Relaxed surfaces of NiCuZn2 (Fm-3m)

Miller indices refer to the conventional cell with roughly a = 5.8 Å. A slab's termination, or an adsorbate's site, needn't be the most stable one. Unless it was free, the lattice is the bulk crystal's, which may come from another functional.

A (110) slab (5 Cu, 5 Ni and 10 Zn atoms), relaxed in r2SCAN:
20
Lattice="4.0775 0 0 0 5.7665 0 0 0 22.2951" pbc="T T F"
Zn 2.039 1.384 6.96
Zn 2.039 4.382 6.96
Cu 0 2.883 7.145
Ni 0 0 7.242
Ni 2.039 2.883 9.009
Cu 2.039 0 9.118
Zn 0 1.453 9.154
Zn 0 4.313 9.154
Ni 0 0 11.148
Zn 2.039 1.475 11.148
Cu 0 2.883 11.148
Zn 2.039 4.291 11.148
Zn 0 1.453 13.142
Zn 0 4.313 13.142
Cu 2.039 0 13.177
Ni 2.039 2.883 13.286
Ni 0 0 15.053
Cu 0 2.883 15.151
Zn 2.039 1.384 15.335
Zn 2.039 4.382 15.335

A (110) slab with H added as an adsorbate (10 Cu, 1 H, 10 Ni and 20 Zn atoms), relaxed in r2SCAN with the first 24 atoms held:
41
Lattice="4.0775 5.7665 0 -4.0775 5.7665 0 0 0 22.2951" pbc="T T F"
Zn -2.039 4.382 5.71
Zn 2.039 4.382 5.71
Zn -2.039 7.151 5.71
Zn 2.039 7.151 5.71
Cu 0 2.883 5.895
Cu 0 8.65 5.895
Ni 0 0 5.992
Ni 0 5.767 5.992
Ni -2.039 2.883 7.759
Ni 2.039 2.883 7.759
Zn 0 1.453 7.904
Zn 0 4.313 7.904
Cu -2.039 5.767 7.868
Cu 2.039 5.767 7.868
Zn 0 7.22 7.904
Zn 0 10.08 7.904
Ni 0 0 9.898
Cu 0 2.883 9.898
Zn -2.039 4.291 9.898
Zn 2.039 4.291 9.898
Ni 0 5.767 9.898
Zn -2.039 7.242 9.898
Zn 2.039 7.242 9.898
Cu 0 8.65 9.898
Zn 0 1.455 11.86
Zn 0 4.288 11.899
Cu -2.039 5.774 11.922
Cu 2.039 5.774 11.922
Zn 0 7.219 11.897
Zn 0 10.097 11.918
Ni -2.036 8.632 12.019
Ni 2.036 8.632 12.019
Ni 0 0.083 13.846
Ni 0 5.731 13.802
Cu 0 2.852 13.919
Cu 0 8.662 13.907
Zn -2.051 4.376 14.048
Zn 2.051 4.376 14.048
Zn -1.983 7.152 14.076
Zn 1.983 7.152 14.076
H 0 1.352 14.841

A (110) slab with H added as an adsorbate (10 Cu, 1 H, 10 Ni and 20 Zn atoms), relaxed in r2SCAN with the first 24 atoms held:
41
Lattice="4.0775 5.7665 0 -4.0775 5.7665 0 0 0 22.2951" pbc="T T F"
Zn -2.039 4.382 5.71
Zn 2.039 4.382 5.71
Zn -2.039 7.151 5.71
Zn 2.039 7.151 5.71
Cu 0 2.883 5.895
Cu 0 8.65 5.895
Ni 0 0 5.992
Ni 0 5.767 5.992
Ni -2.039 2.883 7.759
Ni 2.039 2.883 7.759
Zn 0 1.453 7.904
Zn 0 4.313 7.904
Cu -2.039 5.767 7.868
Cu 2.039 5.767 7.868
Zn 0 7.22 7.904
Zn 0 10.08 7.904
Ni 0 0 9.898
Cu 0 2.883 9.898
Zn -2.039 4.291 9.898
Zn 2.039 4.291 9.898
Ni 0 5.767 9.898
Zn -2.039 7.242 9.898
Zn 2.039 7.242 9.898
Cu 0 8.65 9.898
Zn -0.02 1.458 11.9
Zn -0.008 4.317 11.869
Cu -2.049 5.766 11.907
Cu 2.05 5.766 11.942
Zn -0.007 7.216 11.867
Zn -0.02 10.074 11.897
Ni 2.008 2.864 12.047
Ni 2.007 8.672 12.049
Ni -0.06 5.769 13.776
Ni 4.003 5.761 13.844
Cu -0.095 2.941 13.881
Cu -0.095 8.59 13.878
Zn -2.128 4.375 14.078
Zn 1.963 4.379 14.074
Zn -2.13 7.158 14.072
Zn 1.967 7.154 14.073
H -3.197 5.723 15.053

A (110) slab with CH3 added as an adsorbate (1 C, 10 Cu, 3 H, 10 Ni and 20 Zn atoms), relaxed in r2SCAN with the first 24 atoms held:
44
Lattice="4.0775 5.7665 0 -4.0775 5.7665 0 0 0 22.2951" pbc="T T F"
Zn -2.039 4.382 5.71
Zn 2.039 4.382 5.71
Zn -2.039 7.151 5.71
Zn 2.039 7.151 5.71
Cu 0 2.883 5.895
Cu 0 8.65 5.895
Ni 0 0 5.992
Ni 0 5.767 5.992
Ni -2.039 2.883 7.759
Ni 2.039 2.883 7.759
Zn 0 1.453 7.904
Zn 0 4.313 7.904
Cu -2.039 5.767 7.868
Cu 2.039 5.767 7.868
Zn 0 7.22 7.904
Zn 0 10.08 7.904
Ni 0 0 9.898
Cu 0 2.883 9.898
Zn -2.039 4.291 9.898
Zn 2.039 4.291 9.898
Ni 0 5.767 9.898
Zn -2.039 7.242 9.898
Zn 2.039 7.242 9.898
Cu 0 8.65 9.898
Zn 0.012 1.441 11.891
Zn 0.009 4.266 11.898
Cu -2.021 5.77 11.905
Cu 2.035 5.769 11.903
Zn 0.019 7.224 11.893
Zn 0.014 10.126 11.944
Ni -2.018 8.636 11.996
Ni 2.047 8.629 12.004
Ni 0.106 5.703 13.782
Cu 0.115 2.831 13.938
Ni -3.962 5.896 13.945
Cu 0.123 8.674 13.902
Zn -1.95 4.385 14.009
Zn 2.153 4.353 14.005
Zn 2.072 7.145 14.044
Zn -1.822 7.161 13.996
C -0.371 1.258 15.657
H 0.144 2.168 16
H 0.196 0.412 16.073
H 2.739 7.018 16.175

A (110) slab with CH3 added as an adsorbate (1 C, 10 Cu, 3 H, 10 Ni and 20 Zn atoms), relaxed in r2SCAN with the first 24 atoms held:
44
Lattice="4.0775 5.7665 0 -4.0775 5.7665 0 0 0 22.2951" pbc="T T F"
Zn -2.039 4.382 5.71
Zn 2.039 4.382 5.71
Zn -2.039 7.151 5.71
Zn 2.039 7.151 5.71
Cu 0 2.883 5.895
Cu 0 8.65 5.895
Ni 0 0 5.992
Ni 0 5.767 5.992
Ni -2.039 2.883 7.759
Ni 2.039 2.883 7.759
Zn 0 1.453 7.904
Zn 0 4.313 7.904
Cu -2.039 5.767 7.868
Cu 2.039 5.767 7.868
Zn 0 7.22 7.904
Zn 0 10.08 7.904
Ni 0 0 9.898
Cu 0 2.883 9.898
Zn -2.039 4.291 9.898
Zn 2.039 4.291 9.898
Ni 0 5.767 9.898
Zn -2.039 7.242 9.898
Zn 2.039 7.242 9.898
Cu 0 8.65 9.898
Zn -0.012 1.453 11.86
Zn -0.028 4.337 11.928
Cu -2.04 5.767 11.937
Cu 2.032 5.767 11.904
Zn -0.028 7.196 11.928
Zn -0.012 10.08 11.86
Ni 1.999 2.901 12.021
Ni 1.999 8.632 12.021
Ni 3.997 5.767 13.765
Cu -0.117 2.829 13.87
Cu -0.117 8.705 13.87
Zn -2.149 4.364 14.043
Zn 1.943 4.375 14.032
Ni -0.09 5.767 13.983
Zn -2.149 7.169 14.043
Zn 1.943 7.158 14.032
C 0.598 5.767 15.865
H 1.135 4.892 16.248
H 1.135 6.641 16.248
H -0.389 5.767 16.336

A (110) slab with CH3 added as an adsorbate (1 C, 10 Cu, 3 H, 10 Ni and 20 Zn atoms), relaxed in r2SCAN with the first 24 atoms held:
44
Lattice="4.0775 5.7665 0 -4.0775 5.7665 0 0 0 22.2951" pbc="T T F"
Zn -2.039 4.382 5.71
Zn 2.039 4.382 5.71
Zn -2.039 7.151 5.71
Zn 2.039 7.151 5.71
Cu 0 2.883 5.895
Cu 0 8.65 5.895
Ni 0 0 5.992
Ni 0 5.767 5.992
Ni -2.039 2.883 7.759
Ni 2.039 2.883 7.759
Zn 0 1.453 7.904
Zn 0 4.313 7.904
Cu -2.039 5.767 7.868
Cu 2.039 5.767 7.868
Zn 0 7.22 7.904
Zn 0 10.08 7.904
Ni 0 0 9.898
Cu 0 2.883 9.898
Zn -2.039 4.291 9.898
Zn 2.039 4.291 9.898
Ni 0 5.767 9.898
Zn -2.039 7.242 9.898
Zn 2.039 7.242 9.898
Cu 0 8.65 9.898
Zn 0.033 1.488 11.937
Zn 0.033 4.279 11.937
Cu 2.068 5.747 11.919
Cu -2.009 5.786 11.919
Zn 0.055 7.226 11.863
Zn 0.055 10.073 11.863
Ni -1.969 8.65 11.981
Ni -1.979 2.883 12.077
Ni 3.951 5.696 13.779
Ni -0.127 5.837 13.779
Cu -0.078 8.65 13.865
Cu -0.105 2.883 14.076
Zn -2.145 4.407 14.059
Zn 1.909 4.358 14.055
Zn 1.933 7.126 14.059
Zn -2.169 7.175 14.055
C 0.765 2.883 15.927
H 1.32 2.007 16.275
H 1.32 3.76 16.275
H -0.193 2.883 16.453
